Relaxed structures from a DFT study of the CsCl-type RuAl(110) / about 10 Å of melt-quenched Ta2N / CsCl-type RuAl(110) junction

They can include metastable forms and reference structures, such as a clean host or a free molecule. Learned potentials proposed many of the starting structures, and made any amorphous part.

One of the parted halves (36 Al, 18 N, 36 Ru and 36 Ta atoms), relaxed in r2SCAN with the first 24 atoms held:
126
Lattice="8.9491 0 0 2.983 8.4373 0 0 0 43" pbc="T T F"
Al 1.492 0 6.5
Al 4.475 0 6.5
Al 7.458 0 6.5
Ru 2.983 2.109 6.5
Ru 5.966 2.109 6.5
Ru 8.949 2.109 6.5
Al 1.492 4.219 6.5
Al 4.475 4.219 6.5
Al 7.458 4.219 6.5
Ru 2.983 6.328 6.5
Ru 5.966 6.328 6.5
Ru 8.949 6.328 6.5
Ru 0 0 8.609
Ru 2.983 0 8.609
Ru 5.966 0 8.609
Al 1.492 2.109 8.609
Al 4.475 2.109 8.609
Al 7.458 2.109 8.609
Ru 2.983 4.219 8.609
Ru 5.966 4.219 8.609
Ru 8.949 4.219 8.609
Al 4.475 6.328 8.609
Al 7.458 6.328 8.609
Al 10.441 6.328 8.609
Ru 2.986 2.099 10.706
Ru 5.961 2.106 10.699
Ru 8.945 2.094 10.702
Al 1.506 4.21 10.667
Al 4.466 4.218 10.68
Al 7.455 4.213 10.683
Ru 2.981 6.324 10.73
Ru 5.968 6.322 10.727
Ru 8.951 6.324 10.735
Al 4.47 8.429 10.714
Al 7.463 8.429 10.711
Al 10.432 8.429 10.715
Al 1.483 2.096 12.805
Al 4.49 2.117 12.819
Al 7.43 2.113 12.798
Ru 2.982 4.228 12.803
Ru 5.941 4.243 12.782
Ru 8.993 4.219 12.751
Ru 5.967 8.429 12.82
Ru 11.917 8.421 12.838
Ru 5.961 0.014 12.851
Al 7.472 6.35 12.876
Al 10.453 6.348 12.892
Al 4.468 6.353 12.884
Al 7.52 4.219 14.619
Al 1.473 0.062 14.842
Al 1.498 4.207 14.812
Al 4.463 4.262 14.803
Al 4.461 0.059 14.867
Al 7.387 0.059 14.887
Ru 2.979 2.105 14.985
Ru 8.884 2.09 14.998
Ru 5.96 2.183 15.104
Ru 9.009 6.336 15.167
Ru 5.998 6.368 15.181
Ru 3.04 6.398 15.353
Ta 1.426 2.336 17.096
N 5.902 3.603 17.068
Ta 7.34 5.106 17.091
Ta 4.359 2.272 17.22
Ta 8.761 7.909 17.296
Ta 2.838 8.007 17.273
Ta 5.782 8.07 17.275
Ta 7.446 2.186 17.443
Ta 10.338 5.273 17.459
Ta 4.388 5.324 17.625
N 8.885 3.688 17.839
N 2.93 3.796 17.752
N 2.727 1.365 18.457
N 8.765 6.188 18.549
N 7.086 0.552 18.671
N 2.807 6.535 18.654
Ta 6.751 6.39 19.273
N 5.001 2.554 19.576
Ta 2.987 3.119 19.714
Ta 8.58 4.278 19.872
Ta 3.961 0.628 20.027
Ta 4.324 7.459 20.001
Ta 9.162 7.612 20.112
Ta 6.812 1.952 20.309
Ta 2.185 5.566 20.318
Ta 5.236 4.475 20.615
N 8.512 2.69 21.384
N 3.22 4.334 21.562
N 7.118 0.089 21.718
N 3.833 8.291 21.738
N 3.707 1.767 21.767
Ta 6.888 6.629 22.091
Ta 10.175 3.698 22.284
Ta 3.766 6.256 22.57
Ta 9.673 6.491 22.641
Ta 5.413 0.861 22.685
Ta 7.159 3.742 22.688
N 5.482 5.005 22.69
Ta 2.513 0.517 22.785
Ta 8.546 1.069 22.752
Ta 4.027 3.354 23.208
N 9.538 6.424 24.709
N 5.749 0.63 24.765
Ta 1.286 2.478 24.773
Ta 5.689 5.225 24.827
N 8.621 1.009 24.885
Ta 2.472 5.366 24.948
Ta 7.57 7.335 24.858
Ta 6.913 2.3 25.037
Ta 8.538 4.667 24.969
N 3.164 3.402 25.149
Ta 4.284 8.041 25.434
Ta 3.923 1.517 25.454
Ta 10.335 7.982 25.766
Ru 6.284 3.675 26.973
Ru 3.352 3.678 27.111
Ru 9.249 3.781 27.12
Ru 6.402 8.001 27.139
Al 4.707 5.806 27.446
Al 7.721 5.841 27.468
Al 1.827 1.637 27.623
Ru 3.413 7.949 27.711
Al 10.792 5.777 27.76
Al 7.838 1.642 27.857
Ru 9.342 7.895 27.892
Al 4.897 1.66 28.002

One of the parted halves (24 Al and 24 Ru atoms), relaxed in r2SCAN with the first 24 atoms held:
48
Lattice="8.9491 0 0 2.983 8.4373 0 0 0 43" pbc="T T F"
Ru 2.967 1.384 33.853
Ru 5.95 1.384 33.853
Ru 8.933 1.384 33.853
Al 1.475 3.493 33.853
Al 4.458 3.493 33.853
Al 7.442 3.493 33.853
Ru 2.967 5.602 33.853
Ru 5.95 5.602 33.853
Ru 8.933 5.602 33.853
Al 4.458 7.712 33.853
Al 7.442 7.712 33.853
Al 10.425 7.712 33.853
Al 1.475 1.384 35.963
Al 4.458 1.384 35.963
Al 7.442 1.384 35.963
Ru 2.967 3.493 35.963
Ru 5.95 3.493 35.963
Ru 8.933 3.493 35.963
Al 4.458 5.602 35.963
Al 7.442 5.602 35.963
Al 10.425 5.602 35.963
Ru 2.967 7.712 35.963
Ru 5.95 7.712 35.963
Ru 8.933 7.712 35.963
Ru 2.965 1.383 29.657
Ru 5.951 1.381 29.656
Ru 8.934 1.382 29.657
Al 1.475 3.493 29.681
Al 4.459 3.49 29.68
Al 7.441 3.491 29.681
Ru 2.968 5.6 29.657
Ru 5.95 5.6 29.657
Ru 8.932 5.601 29.657
Al 4.458 7.71 29.681
Al 7.441 7.711 29.68
Al 10.425 7.709 29.68
Al 1.476 1.382 31.757
Al 4.459 1.382 31.757
Al 7.441 1.382 31.757
Ru 2.967 3.492 31.768
Ru 5.95 3.492 31.768
Ru 8.933 3.492 31.768
Al 4.459 5.601 31.757
Al 7.442 5.601 31.757
Al 10.424 5.601 31.757
Ru 2.967 7.711 31.768
Ru 5.95 7.711 31.768
Ru 8.933 7.71 31.768
